Relaxed crystal structures

MoCoIr2 (Cmcm), relaxed in r2SCAN:
{"group": "Cmcm", "cell": {"a": 5.42, "b": 9.347, "c": 4.303}, "sites": [["Mo", "4c", 0, 0.3292, 0.25], ["Co", "4c", 0, 0.8348, 0.25], ["Ir", "8g", 0.2458, 0.0891, 0.25]]}

CoIr6Al (P4/mmm), relaxed in r2SCAN:
{"group": "P4/mmm", "cell": {"a": 3.809, "c": 7.61}, "sites": [["Al", "1a", 0, 0, 0], ["Co", "1b", 0, 0, 0.5], ["Ir", "1c", 0.5, 0.5, 0], ["Ir", "1d", 0.5, 0.5, 0.5], ["Ir", "4i", 0, 0.5, 0.2542]]}

Co3Ir4Al (P4/mmm), relaxed in r2SCAN:
{"group": "P4/mmm", "cell": {"a": 3.829, "c": 7.063}, "sites": [["Al", "1a", 0, 0, 0], ["Co", "1b", 0, 0, 0.5], ["Co", "1c", 0.5, 0.5, 0], ["Co", "1d", 0.5, 0.5, 0.5], ["Ir", "4i", 0, 0.5, 0.252]]}

CoIrZnAl (F-43m), relaxed in r2SCAN:
{"group": "F-43m", "cell": {"a": 5.894}, "sites": [["Al", "4a", 0, 0, 0], ["Zn", "4b", 0.5, 0.5, 0.5], ["Co", "4c", 0.25, 0.25, 0.25], ["Ir", "4d", 0.75, 0.75, 0.75]]}

VMnCoIr5 (P4/mmm), relaxed in r2SCAN:
{"group": "P4/mmm", "cell": {"a": 3.844, "c": 7.35}, "sites": [["V", "1a", 0, 0, 0], ["Mn", "1b", 0, 0, 0.5], ["Ir", "1c", 0.5, 0.5, 0], ["Co", "1d", 0.5, 0.5, 0.5], ["Ir", "4i", 0, 0.5, 0.2524]]}

ScCoPt5Sn (P4/mmm), relaxed in r2SCAN:
{"group": "P4/mmm", "cell": {"a": 3.977, "c": 7.882}, "sites": [["Sc", "1a", 0, 0, 0], ["Sn", "1b", 0, 0, 0.5], ["Pt", "1c", 0.5, 0.5, 0], ["Co", "1d", 0.5, 0.5, 0.5], ["Pt", "4i", 0, 0.5, 0.2578]]}

CaCoPt5Sb (P4/mmm), relaxed in r2SCAN:
{"group": "P4/mmm", "cell": {"a": 4.033, "c": 7.987}, "sites": [["Ca", "1a", 0, 0, 0], ["Sb", "1b", 0, 0, 0.5], ["Pt", "1c", 0.5, 0.5, 0], ["Co", "1d", 0.5, 0.5, 0.5], ["Pt", "4i", 0, 0.5, 0.2694]]}

CaCo2Pt10Sn3 (P4/mmm), relaxed in r2SCAN:
{"group": "P4/mmm", "cell": {"a": 4.005, "c": 15.988}, "sites": [["Ca", "1a", 0, 0, 0], ["Pt", "1c", 0.5, 0.5, 0], ["Pt", "4i", 0, 0.5, 0.1352], ["Sn", "2g", 0, 0, 0.2506], ["Co", "2h", 0.5, 0.5, 0.2519], ["Pt", "4i", 0, 0.5, 0.3691], ["Sn", "1b", 0, 0, 0.5], ["Pt", "1d", 0.5, 0.5, 0.5]]}

CaCoPt4AuSn (P4/mmm), relaxed in r2SCAN:
{"group": "P4/mmm", "cell": {"a": 4.093, "c": 7.907}, "sites": [["Ca", "1a", 0, 0, 0], ["Sn", "1b", 0, 0, 0.5], ["Au", "1c", 0.5, 0.5, 0], ["Co", "1d", 0.5, 0.5, 0.5], ["Pt", "4i", 0, 0.5, 0.2731]]}

CaCoPt4AuSn (P4/mmm), relaxed in r2SCAN:
{"group": "P4/mmm", "cell": {"a": 4.149, "c": 7.8}, "sites": [["Ca", "1a", 0, 0, 0], ["Co", "1b", 0, 0, 0.5], ["Au", "1c", 0.5, 0.5, 0], ["Sn", "1d", 0.5, 0.5, 0.5], ["Pt", "4i", 0, 0.5, 0.2747]]}

CaCoPt4AuSn (Pmmn), relaxed in r2SCAN:
{"group": "Pmmn", "origin": 2, "cell": {"a": 4.678, "b": 5.78, "c": 9.944}, "sites": [["Ca", "2a", 0.25, 0.25, 0.0876], ["Au", "2b", 0.25, 0.75, 0.1008], ["Co", "2a", 0.25, 0.25, 0.5887], ["Sn", "2b", 0.25, 0.75, 0.5933], ["Pt", "4e", 0.25, 0.504, 0.3597], ["Pt", "4e", 0.25, 0.4851, 0.8159]]}
